Relaxed crystal structures

Sr3Tm2Si5 (Immm), relaxed in r2SCAN:
{"group": "Immm", "cell": {"a": 3.943, "b": 4.55, "c": 28.612}, "sites": [["Sr", "2a", 0, 0, 0], ["Sr", "4j", 0.5, 0, 0.2951], ["Tm", "4i", 0, 0, 0.4027], ["Si", "2c", 0.5, 0.5, 0], ["Si", "4i", 0, 0, 0.119], ["Si", "4j", 0.5, 0, 0.1704]]}

Sr3Tm2Si5 (Cmcm), relaxed in r2SCAN:
{"group": "Cmcm", "cell": {"a": 4.521, "b": 55.638, "c": 3.902}, "sites": [["Sr", "4c", 0, 0.03, 0.25], ["Sr", "4c", 0, 0.6348, 0.25], ["Sr", "4c", 0, 0.424, 0.25], ["Tm", "4c", 0, 0.2292, 0.25], ["Tm", "4c", 0, 0.8215, 0.25], ["Si", "4c", 0, 0.4871, 0.25], ["Si", "4c", 0, 0.0931, 0.25], ["Si", "4c", 0, 0.8807, 0.25], ["Si", "4c", 0, 0.6905, 0.25], ["Si", "4c", 0, 0.2812, 0.25]]}

Sr3Tm2Si5 (Cmcm), relaxed in r2SCAN:
{"group": "Cmcm", "cell": {"a": 22.983, "b": 10.853, "c": 3.912}, "sites": [["Sr", "4c", 0, 0.1381, 0.25], ["Sr", "8g", 0.1055, 0.6404, 0.25], ["Tm", "8g", 0.2022, 0.1399, 0.25], ["Si", "4c", 0, 0.4348, 0.25], ["Si", "8g", 0.1095, 0.931, 0.25], ["Si", "8g", 0.2094, 0.4265, 0.25]]}

Sr3Tm2Si5 (P21/m), relaxed in r2SCAN:
{"group": "P2_1/m", "cell": {"a": 5.854, "b": 3.924, "c": 21.48, "beta": 98.19}, "sites": [["Sr", "2e", 0.8075, 0.25, 0.2569], ["Sr", "2e", 0.3563, 0.75, 0.3132], ["Sr", "2e", 0.2224, 0.25, 0.471], ["Tm", "2e", 0.411, 0.25, 0.0629], ["Tm", "2e", 0.9597, 0.75, 0.1147], ["Si", "2e", 0.8754, 0.25, 0.0141], ["Si", "2e", 0.4988, 0.75, 0.1648], ["Si", "2e", 0.267, 0.25, 0.1926], ["Si", "2e", 0.8949, 0.75, 0.3805], ["Si", "2e", 0.6833, 0.25, 0.4062]]}

Sr3Tm2Si5 (P21/m), relaxed in r2SCAN:
{"group": "P2_1/m", "cell": {"a": 5.893, "b": 4.05, "c": 21.681, "beta": 101.69}, "sites": [["Sr", "2e", 0.7459, 0.25, 0.259], ["Sr", "2e", 0.3173, 0.75, 0.316], ["Sr", "2e", 0.2141, 0.25, 0.4713], ["Tm", "2e", 0.2895, 0.25, 0.0534], ["Tm", "2e", 0.8729, 0.75, 0.1236], ["Si", "2e", 0.7768, 0.25, 0.0389], ["Si", "2e", 0.4, 0.75, 0.1644], ["Si", "2e", 0.206, 0.25, 0.1973], ["Si", "2e", 0.8665, 0.75, 0.3808], ["Si", "2e", 0.665, 0.25, 0.4073]]}

Sr3Tm2Si5 (P21/m), relaxed in r2SCAN:
{"group": "P2_1/m", "cell": {"a": 5.852, "b": 3.925, "c": 21.261, "beta": 91.27}, "sites": [["Sr", "2e", 0.914, 0.25, 0.2565], ["Sr", "2e", 0.4383, 0.75, 0.3133], ["Sr", "2e", 0.2347, 0.25, 0.4711], ["Tm", "2e", 0.6208, 0.25, 0.0624], ["Tm", "2e", 0.1277, 0.75, 0.1144], ["Si", "2e", 0.128, 0.25, 0.0144], ["Si", "2e", 0.6429, 0.75, 0.1648], ["Si", "2e", 0.4018, 0.25, 0.1927], ["Si", "2e", 0.9472, 0.75, 0.3803], ["Si", "2e", 0.7244, 0.25, 0.4062]]}

Sr3Tm2Si5 (P21/m), relaxed in r2SCAN:
{"group": "P2_1/m", "cell": {"a": 5.853, "b": 3.94, "c": 84.811, "beta": 90.26}, "sites": [["Tm", "2e", 0.3803, 0.25, 0.0159], ["Tm", "2e", 0.9024, 0.75, 0.0287], ["Tm", "2e", 0.6629, 0.25, 0.0605], ["Tm", "2e", 0.185, 0.75, 0.0733], ["Tm", "2e", 0.9455, 0.25, 0.105], ["Tm", "2e", 0.4675, 0.75, 0.1178], ["Tm", "2e", 0.2265, 0.25, 0.1494], ["Tm", "2e", 0.7495, 0.75, 0.1624], ["Sr", "2e", 0.5248, 0.25, 0.1981], ["Sr", "2e", 0.0461, 0.75, 0.2121], ["Sr", "2e", 0.8313, 0.25, 0.2517], ["Sr", "2e", 0.3578, 0.75, 0.2661], ["Sr", "2e", 0.1438, 0.25, 0.3053], ["Sr", "2e", 0.6701, 0.75, 0.3197], ["Sr", "2e", 0.4559, 0.25, 0.3589], ["Sr", "2e", 0.9824, 0.75, 0.3733], ["Sr", "2e", 0.7682, 0.25, 0.4124], ["Sr", "2e", 0.2947, 0.75, 0.4268], ["Sr", "2e", 0.0806, 0.25, 0.466], ["Sr", "2e", 0.6071, 0.75, 0.4804], ["Si", "2e", 0.8675, 0.25, 0.0035], ["Si", "2e", 0.415, 0.75, 0.0411], ["Si", "2e", 0.1501, 0.25, 0.048], ["Si", "2e", 0.6978, 0.75, 0.0857], ["Si", "2e", 0.4326, 0.25, 0.0926], ["Si", "2e", 0.979, 0.75, 0.1303], ["Si", "2e", 0.7144, 0.25, 0.1373], ["Si", "2e", 0.2626, 0.75, 0.175], ["Si", "2e", 0.0175, 0.25, 0.1819], ["Si", "2e", 0.5503, 0.75, 0.229], ["Si", "2e", 0.3255, 0.25, 0.2354], ["Si", "2e", 0.8631, 0.75, 0.2824], ["Si", "2e", 0.6387, 0.25, 0.289], ["Si", "2e", 0.1751, 0.75, 0.336], ["Si", "2e", 0.9508, 0.25, 0.3426], ["Si", "2e", 0.4874, 0.75, 0.3895], ["Si", "2e", 0.2631, 0.25, 0.3961], ["Si", "2e", 0.7998, 0.75, 0.4431], ["Si", "2e", 0.5755, 0.25, 0.4497], ["Si", "2e", 0.1121, 0.75, 0.4967]]}

Sr3Tm2Si5 (Cmcm), relaxed in r2SCAN:
{"group": "Cmcm", "cell": {"a": 4.614, "b": 10.727, "c": 21.73}, "sites": [["Sr", "4c", 0, 0.8474, 0.25], ["Sr", "8f", 0, 0.56, 0.1539], ["Tm", "8f", 0, 0.825, 0.0607], ["Si", "4c", 0, 0.1481, 0.25], ["Si", "8f", 0, 0.2711, 0.1532], ["Si", "8f", 0, 0.1392, 0.0654]]}

Sr3Tm2Si5 (P21/m), relaxed in r2SCAN:
{"group": "P2_1/m", "cell": {"a": 9.682, "b": 3.919, "c": 52.223, "beta": 89.5}, "sites": [["Tm", "2e", 0.1674, 0.75, 0.0376], ["Tm", "2e", 0.7494, 0.75, 0.0171], ["Tm", "2e", 0.8178, 0.75, 0.1233], ["Tm", "2e", 0.4002, 0.75, 0.1032], ["Tm", "2e", 0.4822, 0.25, 0.0483], ["Tm", "2e", 0.9015, 0.25, 0.0685], ["Tm", "2e", 0.1327, 0.25, 0.1346], ["Tm", "2e", 0.5553, 0.25, 0.1534], ["Sr", "2e", 0.4847, 0.75, 0.2104], ["Sr", "2e", 0.0506, 0.75, 0.1977], ["Sr", "2e", 0.7676, 0.25, 0.2455], ["Sr", "2e", 0.2591, 0.25, 0.2527], ["Sr", "2e", 0.7605, 0.75, 0.3111], ["Sr", "2e", 0.257, 0.75, 0.3122], ["Sr", "2e", 0.0054, 0.25, 0.3601], ["Sr", "2e", 0.5077, 0.25, 0.3604], ["Sr", "2e", 0.0039, 0.75, 0.4213], ["Sr", "2e", 0.5035, 0.75, 0.4212], ["Sr", "2e", 0.2514, 0.25, 0.4695], ["Sr", "2e", 0.7514, 0.25, 0.4695], ["Si", "2e", 0.9787, 0.25, 0.0146], ["Si", "2e", 0.429, 0.75, 0.008], ["Si", "2e", 0.6298, 0.25, 0.1001], ["Si", "2e", 0.6719, 0.75, 0.0709], ["Si", "2e", 0.079, 0.75, 0.0939], ["Si", "2e", 0.2211, 0.25, 0.0782], ["Si", "2e", 0.2924, 0.25, 0.1846], ["Si", "2e", 0.3243, 0.75, 0.1566], ["Si", "2e", 0.7464, 0.75, 0.1805], ["Si", "2e", 0.8717, 0.25, 0.164], ["Si", "2e", 0.5141, 0.75, 0.2694], ["Si", "2e", 0.0104, 0.75, 0.2659], ["Si", "2e", 0.5108, 0.25, 0.2969], ["Si", "2e", 0.0064, 0.25, 0.294], ["Si", "2e", 0.7562, 0.75, 0.3769], ["Si", "2e", 0.2552, 0.75, 0.3767], ["Si", "2e", 0.755, 0.25, 0.4048], ["Si", "2e", 0.2539, 0.25, 0.4046], ["Si", "2e", 0.0007, 0.75, 0.4861], ["Si", "2e", 0.5006, 0.75, 0.486]]}

Sr3Tm2Si5 (P21/m), relaxed in r2SCAN:
{"group": "P2_1/m", "cell": {"a": 5.843, "b": 3.924, "c": 21.725, "beta": 101.58}, "sites": [["Sr", "2e", 0.8691, 0.25, 0.2572], ["Sr", "2e", 0.4092, 0.75, 0.3133], ["Sr", "2e", 0.7411, 0.25, 0.4711], ["Tm", "2e", 0.4257, 0.25, 0.0629], ["Tm", "2e", 0.9869, 0.75, 0.1148], ["Si", "2e", 0.8788, 0.25, 0.0143], ["Si", "2e", 0.5375, 0.75, 0.165], ["Si", "2e", 0.3123, 0.25, 0.1925], ["Si", "2e", 0.9538, 0.75, 0.3807], ["Si", "2e", 0.1983, 0.25, 0.406]]}

Sr3Tm2Si5 (P21/m), relaxed in r2SCAN:
{"group": "P2_1/m", "cell": {"a": 9.789, "b": 3.906, "c": 26.016, "beta": 90.25}, "sites": [["Tm", "2e", 0.1712, 0.75, 0.075], ["Tm", "2e", 0.7507, 0.75, 0.0349], ["Tm", "2e", 0.4861, 0.25, 0.0978], ["Tm", "2e", 0.9109, 0.25, 0.136], ["Sr", "2e", 0.8434, 0.75, 0.2492], ["Sr", "2e", 0.4094, 0.75, 0.2234], ["Sr", "2e", 0.1298, 0.25, 0.3174], ["Sr", "2e", 0.6207, 0.25, 0.3334], ["Sr", "2e", 0.125, 0.75, 0.4493], ["Sr", "2e", 0.6238, 0.75, 0.4529], ["Si", "2e", 0.9804, 0.25, 0.0294], ["Si", "2e", 0.4297, 0.75, 0.0158], ["Si", "2e", 0.6495, 0.25, 0.1979], ["Si", "2e", 0.6798, 0.75, 0.1416], ["Si", "2e", 0.1037, 0.75, 0.1904], ["Si", "2e", 0.2273, 0.25, 0.1567], ["Si", "2e", 0.8758, 0.75, 0.3671], ["Si", "2e", 0.3737, 0.75, 0.3597], ["Si", "2e", 0.8743, 0.25, 0.4223], ["Si", "2e", 0.3715, 0.25, 0.4161]]}

Sr3Tm2Si5 (P21/m), relaxed in r2SCAN:
{"group": "P2_1/m", "cell": {"a": 8.793, "b": 3.91, "c": 14.176, "beta": 91.77}, "sites": [["Sr", "2e", 0.8876, 0.25, 0.9177], ["Sr", "2e", 0.6814, 0.25, 0.5194], ["Sr", "2e", 0.0945, 0.25, 0.31], ["Tm", "2e", 0.4912, 0.25, 0.1118], ["Tm", "2e", 0.2875, 0.25, 0.7209], ["Si", "2e", 0.6338, 0.25, 0.7535], ["Si", "2e", 0.4776, 0.25, 0.3294], ["Si", "2e", 0.2792, 0.25, 0.9407], ["Si", "2e", 0.0559, 0.25, 0.5417], ["Si", "2e", 0.8346, 0.25, 0.1448]]}

Sr3Tm2Si5 (P21/m), relaxed in r2SCAN:
{"group": "P2_1/m", "cell": {"a": 6.234, "b": 4.112, "c": 39.067, "beta": 91.54}, "sites": [["Sr", "2e", 0.0552, 0.25, 0.0971], ["Sr", "2e", 0.0842, 0.25, 0.7584], ["Sr", "2e", 0.3798, 0.25, 0.21], ["Sr", "2e", 0.4056, 0.25, 0.8715], ["Sr", "2e", 0.7086, 0.25, 0.3207], ["Sr", "2e", 0.7304, 0.25, 0.9843], ["Tm", "2e", 0.2519, 0.25, 0.5082], ["Tm", "2e", 0.2652, 0.25, 0.5974], ["Tm", "2e", 0.7607, 0.25, 0.5644], ["Tm", "2e", 0.7781, 0.25, 0.6546], ["Si", "2e", 0.0386, 0.25, 0.3891], ["Si", "2e", 0.1985, 0.25, 0.2882], ["Si", "2e", 0.2324, 0.25, 0.9509], ["Si", "2e", 0.4228, 0.25, 0.3888], ["Si", "2e", 0.5466, 0.25, 0.451], ["Si", "2e", 0.5573, 0.25, 0.0637], ["Si", "2e", 0.5881, 0.25, 0.7249], ["Si", "2e", 0.8815, 0.25, 0.1764], ["Si", "2e", 0.9076, 0.25, 0.838], ["Si", "2e", 0.9371, 0.25, 0.4509]]}

Sr3Tm2Si5 (P21/m), relaxed in r2SCAN:
{"group": "P2_1/m", "cell": {"a": 6.216, "b": 4.118, "c": 78.228, "beta": 91.49}, "sites": [["Sr", "2e", 0.0552, 0.25, 0.0485], ["Sr", "2e", 0.3799, 0.25, 0.1049], ["Sr", "2e", 0.7044, 0.25, 0.1613], ["Sr", "2e", 0.0289, 0.25, 0.2176], ["Sr", "2e", 0.3534, 0.25, 0.274], ["Sr", "2e", 0.6826, 0.25, 0.3293], ["Sr", "2e", 0.2695, 0.75, 0.0078], ["Sr", "2e", 0.5942, 0.75, 0.0642], ["Sr", "2e", 0.9188, 0.75, 0.1206], ["Sr", "2e", 0.2433, 0.75, 0.1769], ["Sr", "2e", 0.5679, 0.75, 0.2333], ["Sr", "2e", 0.8894, 0.75, 0.2898], ["Tm", "2e", 0.1963, 0.75, 0.3417], ["Tm", "2e", 0.7086, 0.75, 0.3703], ["Tm", "2e", 0.2132, 0.75, 0.3867], ["Tm", "2e", 0.7219, 0.75, 0.4149], ["Tm", "2e", 0.2251, 0.25, 0.423], ["Tm", "2e", 0.7343, 0.25, 0.4516], ["Tm", "2e", 0.2394, 0.25, 0.4674], ["Tm", "2e", 0.7488, 0.25, 0.496], ["Si", "2e", 0.5568, 0.25, 0.0318], ["Si", "2e", 0.8815, 0.25, 0.0882], ["Si", "2e", 0.2061, 0.25, 0.1446], ["Si", "2e", 0.5306, 0.25, 0.2009], ["Si", "2e", 0.8547, 0.25, 0.2572], ["Si", "2e", 0.1722, 0.25, 0.3131], ["Si", "2e", 0.7679, 0.75, 0.0246], ["Si", "2e", 0.0926, 0.75, 0.0809], ["Si", "2e", 0.417, 0.75, 0.1373], ["Si", "2e", 0.7415, 0.75, 0.1937], ["Si", "2e", 0.0661, 0.75, 0.2501], ["Si", "2e", 0.386, 0.75, 0.3066], ["Si", "2e", 0.0125, 0.25, 0.3635], ["Si", "2e", 0.3966, 0.25, 0.3633], ["Si", "2e", 0.5201, 0.25, 0.3945], ["Si", "2e", 0.9111, 0.25, 0.3944], ["Si", "2e", 0.4274, 0.75, 0.4437], ["Si", "2e", 0.0359, 0.75, 0.4437], ["Si", "2e", 0.5461, 0.75, 0.4753], ["Si", "2e", 0.9378, 0.75, 0.4753]]}
